Relaxed structures: P-3m1 MgCl2(0001) on P21 Te2O5(001)

9 cells of MgCl2(0001) on 4 of Te2O5(001), with [2-1-10] along [100]; the film is strained by −0.3% and −0.9% in the plane and +0.5% along its normal. The learned potential PET-MAD placed the film on the substrate, for up to three pairs of terminations. DFT then relaxed up to 6 Å on each side of the interface, with the rest of the substrate held and the rest of the film rigid, and the same atoms of each slab alone.

The interface (72 Cl, 36 Mg, 120 O and 48 Te atoms), relaxed in r2SCAN+rVV10:
276
Lattice="0 10.7413 0 -9.3615 -5.3706 0 0 0 60.48" pbc="T T F"
O -7.599 0.84 7.222
O -2.918 0.84 7.222
O -7.599 6.211 7.222
O -2.918 6.211 7.222
Te -9.09 -4.074 8.108
Te -9.09 1.297 8.108
Te -4.409 1.297 8.108
Te -4.409 6.667 8.108
O -8.411 -2.689 9.335
O -8.411 2.681 9.335
O -3.73 2.681 9.335
O -3.73 8.052 9.335
O -8.939 -0.074 9.489
O -4.258 -0.074 9.489
O -8.939 5.297 9.489
O -4.258 5.297 9.489
O -6.292 -1.463 10.344
O -6.363 1.237 10.307
O -1.682 1.237 10.307
O -6.292 3.908 10.344
O -1.611 3.908 10.344
O -6.363 6.608 10.307
O -1.682 6.608 10.307
O -1.611 9.278 10.344
Te -7.532 -2.748 11.019
Te -7.532 2.623 11.019
Te -2.852 2.623 11.019
Te -2.852 7.994 11.019
Te -5.209 -0.087 11.168
Te -0.529 -0.087 11.168
Te -5.209 5.283 11.168
Te -0.529 5.283 11.168
O -8.628 -1.387 11.839
O -3.947 -1.387 11.839
O -8.628 3.983 11.839
O -3.947 3.983 11.839
O -8.686 -4.075 11.864
O -8.686 1.296 11.864
O -4.005 1.296 11.864
O -4.005 6.667 11.864
O -6.567 -2.83 12.679
O -6.567 2.541 12.679
O -1.886 2.541 12.679
O -1.886 7.911 12.679
O -6.036 -0.131 12.861
O -1.356 -0.131 12.861
O -6.036 5.239 12.861
O -1.356 5.239 12.861
Te -7.012 1.25 14.04
Te -2.331 1.25 14.04
Te -7.012 6.62 14.04
Te -2.331 6.62 14.04
O -5.369 1.565 14.876
O -0.688 1.565 14.876
O -5.369 6.936 14.876
O -0.688 6.936 14.876
O -7.709 -2.4 14.974
O -7.709 2.97 14.974
O -3.029 2.97 14.974
O -3.029 8.341 14.974
Te -9.352 -2.085 15.81
Te -4.672 -2.085 15.81
Te -9.352 3.286 15.81
Te -4.672 3.286 15.81
O -8.377 -0.704 16.99
O -3.696 -0.704 16.99
O -8.377 4.667 16.99
O -3.696 4.667 16.99
O -8.923 -3.358 17.173
O -8.923 2.013 17.173
O -4.242 2.013 17.173
O -4.242 7.383 17.173
O -6.297 -2.075 17.973
O -6.311 0.617 18.011
O -1.63 0.617 18.011
O -6.297 3.296 17.973
O -1.616 3.296 17.973
O -6.311 5.987 18.011
O -1.63 5.987 18.011
O -1.616 8.667 17.973
Te -7.526 -0.71 18.642
Te -2.845 -0.71 18.642
Te -7.526 4.66 18.642
Te -2.845 4.66 18.642
Te -5.186 1.944 18.835
Te -0.505 1.944 18.835
Te -5.186 7.314 18.835
Te -0.505 7.314 18.835
O -8.651 -4.754 19.466
O -8.637 -2.063 19.504
O -3.957 -2.063 19.504
O -8.651 0.617 19.466
O -3.97 0.617 19.466
O -8.637 3.308 19.504
O -3.957 3.308 19.504
O -3.97 5.987 19.466
O -6.583 -0.779 20.305
O -1.902 -0.779 20.305
O -6.583 4.591 20.305
O -1.902 4.591 20.305
O -6.036 -3.433 20.488
O -6.036 1.937 20.488
O -1.356 1.937 20.488
O -1.356 7.308 20.488
Te -7.012 -2.052 21.667
Te -7.012 3.318 21.667
Te -2.331 3.318 21.667
Te -2.331 8.689 21.667
O -5.369 -1.737 22.504
O -5.369 3.634 22.504
O -0.688 3.634 22.504
O -0.688 9.004 22.504
O -7.709 -0.332 22.601
O -3.029 -0.332 22.601
O -7.709 5.039 22.601
O -3.029 5.039 22.601
Te -9.352 -0.016 23.437
Te -4.672 -0.016 23.437
Te -9.352 5.354 23.437
Te -4.672 5.354 23.437
O -8.401 -4.034 24.658
O -8.404 1.332 24.668
O -3.72 1.337 24.655
O -3.721 6.707 24.661
O -8.945 -1.32 24.787
O -4.258 -1.317 24.79
O -8.944 4.045 24.782
O -4.262 4.052 24.79
O -6.327 -0.042 25.643
O -1.65 -0.041 25.636
O -6.33 5.331 25.639
O -1.65 5.332 25.641
O -6.345 -2.72 25.667
O -6.348 2.649 25.667
O -1.672 2.655 25.661
O -1.673 8.021 25.663
Te -7.563 -4.056 26.331
Te -7.561 1.31 26.339
Te -2.885 1.312 26.328
Te -2.886 6.679 26.336
Te -0.52 9.339 26.445
Te -5.193 -1.396 26.457
Te -5.199 3.975 26.457
Te -0.519 3.974 26.452
O -8.696 -2.716 27.124
O -8.692 2.655 27.128
O -4.006 2.654 27.124
O -8.695 5.324 27.148
O -4.007 8.024 27.13
O -8.69 -0.045 27.164
O -4 -0.041 27.168
O -4.005 5.331 27.173
O -6.638 1.307 28.02
O -1.938 1.338 27.997
O -6.662 6.667 28.017
O -1.942 6.7 28.009
O -6.088 -1.435 28.12
O -6.089 3.934 28.118
O -1.41 3.955 28.128
O -1.413 9.328 28.122
Te -6.675 -0.07 29.391
Te -1.873 0 29.382
Te -6.783 5.274 29.37
Te -1.939 5.345 29.39
O -0.278 0.499 30.016
O -0.383 5.821 30.124
O -5.144 0.411 30.172
O -5.301 5.78 30.221
Cl -7.42 -3.204 32.925
Cl -7.419 0.38 32.934
Cl -7.422 3.964 32.929
Cl -4.282 -1.419 32.973
Cl -1.206 0.373 33.01
Cl -4.279 2.177 32.971
Cl -1.189 3.944 32.955
Cl -4.247 5.749 33.016
Cl -1.188 7.56 32.962
Mg -6.37 -1.418 34.317
Mg -6.365 2.173 34.314
Mg -0.133 2.168 34.34
Mg -6.359 5.753 34.31
Mg -0.141 5.753 34.307
Mg -3.27 0.379 34.376
Mg -3.253 3.956 34.383
Mg -3.25 7.542 34.382
Mg -0.14 9.328 34.356
Cl -8.45 -1.406 35.693
Cl -5.355 0.379 35.717
Cl -8.444 2.164 35.697
Cl -2.206 2.171 35.749
Cl -5.354 3.958 35.722
Cl -2.18 5.748 35.744
Cl -8.437 5.75 35.704
Cl -5.353 7.542 35.724
Cl -2.213 9.328 35.757
Cl -7.405 -3.201 38.824
Cl -4.285 -1.411 38.824
Cl -7.405 0.38 38.824
Cl -1.164 0.379 38.824
Cl -4.285 2.17 38.824
Cl -7.405 3.96 38.824
Cl -1.164 3.96 38.824
Cl -4.285 5.75 38.824
Cl -1.164 7.54 38.824
Mg -6.365 -1.411 40.197
Mg -3.245 0.379 40.197
Mg -6.365 2.17 40.197
Mg -0.124 2.17 40.197
Mg -3.245 3.96 40.197
Mg -6.365 5.75 40.197
Mg -0.124 5.75 40.197
Mg -3.245 7.54 40.197
Mg -0.124 9.331 40.197
Cl -8.445 -1.411 41.57
Cl -5.325 0.379 41.57
Cl -8.445 2.17 41.57
Cl -2.204 2.17 41.57
Cl -5.325 3.96 41.57
Cl -8.445 5.75 41.57
Cl -2.204 5.75 41.57
Cl -5.325 7.54 41.57
Cl -2.204 9.33 41.57
Cl -7.405 -3.201 44.698
Cl -4.285 -1.411 44.698
Cl -7.405 0.38 44.698
Cl -1.164 0.379 44.698
Cl -4.285 2.17 44.698
Cl -7.405 3.96 44.698
Cl -1.164 3.96 44.698
Cl -4.285 5.75 44.698
Cl -1.164 7.54 44.698
Mg -6.365 -1.411 46.071
Mg -3.245 0.379 46.071
Mg -6.365 2.17 46.071
Mg -0.124 2.17 46.071
Mg -3.245 3.96 46.071
Mg -6.365 5.75 46.071
Mg -0.124 5.75 46.071
Mg -3.245 7.54 46.071
Mg -0.124 9.331 46.071
Cl -8.445 -1.411 47.444
Cl -5.325 0.379 47.444
Cl -8.445 2.17 47.444
Cl -2.204 2.17 47.444
Cl -5.325 3.96 47.444
Cl -8.445 5.75 47.444
Cl -2.204 5.75 47.444
Cl -5.325 7.54 47.444
Cl -2.204 9.33 47.444
Cl -7.393 -3.201 50.517
Cl -4.272 -1.411 50.517
Cl -7.393 0.379 50.517
Cl -1.152 0.379 50.517
Cl -4.272 2.169 50.517
Cl -7.393 3.96 50.517
Cl -1.152 3.96 50.517
Cl -4.272 5.75 50.517
Cl -1.152 7.54 50.517
Mg -6.349 -1.411 51.889
Mg -3.229 0.379 51.889
Mg -6.349 2.17 51.889
Mg -0.108 2.17 51.889
Mg -3.229 3.96 51.889
Mg -6.349 5.75 51.889
Mg -0.108 5.75 51.889
Mg -3.229 7.54 51.889
Mg -0.108 9.33 51.889
Cl -8.43 -1.413 53.271
Cl -5.309 0.378 53.271
Cl -8.43 2.168 53.271
Cl -2.189 2.168 53.271
Cl -5.309 3.958 53.271
Cl -8.43 5.748 53.271
Cl -2.189 5.748 53.271
Cl -5.309 7.538 53.271
Cl -2.189 9.329 53.271

The strained slab of P-3m1 MgCl2(0001) alone (72 Cl and 36 Mg atoms), relaxed in r2SCAN+rVV10:
108
Lattice="0 10.7413 0 -9.3615 -5.3706 0 0 0 33.6" pbc="T T F"
Cl -7.428 -3.198 6.658
Cl -4.307 -1.407 6.656
Cl -7.427 0.383 6.658
Cl -1.187 0.383 6.658
Cl -4.306 2.174 6.657
Cl -7.426 3.963 6.658
Cl -1.187 3.964 6.66
Cl -4.307 5.755 6.659
Cl -1.186 7.544 6.659
Mg -6.387 -1.405 8.041
Mg -3.267 0.385 8.042
Mg -6.386 2.175 8.041
Mg -0.146 2.175 8.042
Mg -3.267 3.966 8.043
Mg -6.387 5.756 8.043
Mg -0.145 5.756 8.044
Mg -3.266 7.547 8.041
Mg -0.145 9.336 8.041
Cl -8.463 -1.407 9.415
Cl -5.344 0.384 9.415
Cl -8.464 2.173 9.415
Cl -2.224 2.174 9.415
Cl -5.346 3.964 9.416
Cl -8.464 5.755 9.416
Cl -2.224 5.756 9.416
Cl -5.343 7.546 9.416
Cl -2.221 9.337 9.414
Cl -7.408 -3.199 12.497
Cl -4.287 -1.409 12.497
Cl -7.408 0.382 12.497
Cl -1.167 0.382 12.497
Cl -4.287 2.172 12.497
Cl -7.408 3.962 12.497
Cl -1.167 3.962 12.497
Cl -4.287 5.752 12.497
Cl -1.167 7.542 12.497
Mg -6.367 -1.409 13.87
Mg -3.247 0.382 13.87
Mg -6.367 2.172 13.87
Mg -0.126 2.172 13.87
Mg -3.247 3.962 13.87
Mg -6.367 5.752 13.87
Mg -0.126 5.752 13.87
Mg -3.247 7.542 13.87
Mg -0.126 9.333 13.87
Cl -8.448 -1.409 15.243
Cl -5.327 0.382 15.243
Cl -8.448 2.172 15.243
Cl -2.207 2.172 15.243
Cl -5.327 3.962 15.243
Cl -8.448 5.752 15.243
Cl -2.207 5.752 15.243
Cl -5.327 7.542 15.243
Cl -2.207 9.333 15.243
Cl -7.408 -3.199 18.371
Cl -4.287 -1.409 18.371
Cl -7.408 0.382 18.371
Cl -1.167 0.382 18.371
Cl -4.287 2.172 18.371
Cl -7.408 3.962 18.371
Cl -1.167 3.962 18.371
Cl -4.287 5.752 18.371
Cl -1.167 7.542 18.371
Mg -6.367 -1.409 19.744
Mg -3.247 0.382 19.744
Mg -6.367 2.172 19.744
Mg -0.126 2.172 19.744
Mg -3.247 3.962 19.744
Mg -6.367 5.752 19.744
Mg -0.126 5.752 19.744
Mg -3.247 7.542 19.744
Mg -0.126 9.333 19.744
Cl -8.448 -1.409 21.117
Cl -5.327 0.382 21.117
Cl -8.448 2.172 21.117
Cl -2.207 2.172 21.117
Cl -5.327 3.962 21.117
Cl -8.448 5.752 21.117
Cl -2.207 5.752 21.117
Cl -5.327 7.542 21.117
Cl -2.207 9.333 21.117
Cl -7.395 -3.199 24.19
Cl -4.274 -1.409 24.19
Cl -7.395 0.381 24.19
Cl -1.154 0.381 24.19
Cl -4.274 2.171 24.19
Cl -7.395 3.962 24.19
Cl -1.154 3.962 24.19
Cl -4.274 5.752 24.19
Cl -1.154 7.542 24.19
Mg -6.352 -1.409 25.562
Mg -3.231 0.381 25.562
Mg -6.352 2.172 25.562
Mg -0.111 2.172 25.562
Mg -3.231 3.962 25.562
Mg -6.352 5.752 25.562
Mg -0.111 5.752 25.562
Mg -3.231 7.542 25.562
Mg -0.111 9.332 25.562
Cl -8.432 -1.411 26.944
Cl -5.311 0.38 26.944
Cl -8.432 2.17 26.944
Cl -2.191 2.17 26.944
Cl -5.311 3.96 26.944
Cl -8.432 5.75 26.944
Cl -2.191 5.75 26.944
Cl -5.311 7.54 26.944
Cl -2.191 9.331 26.944
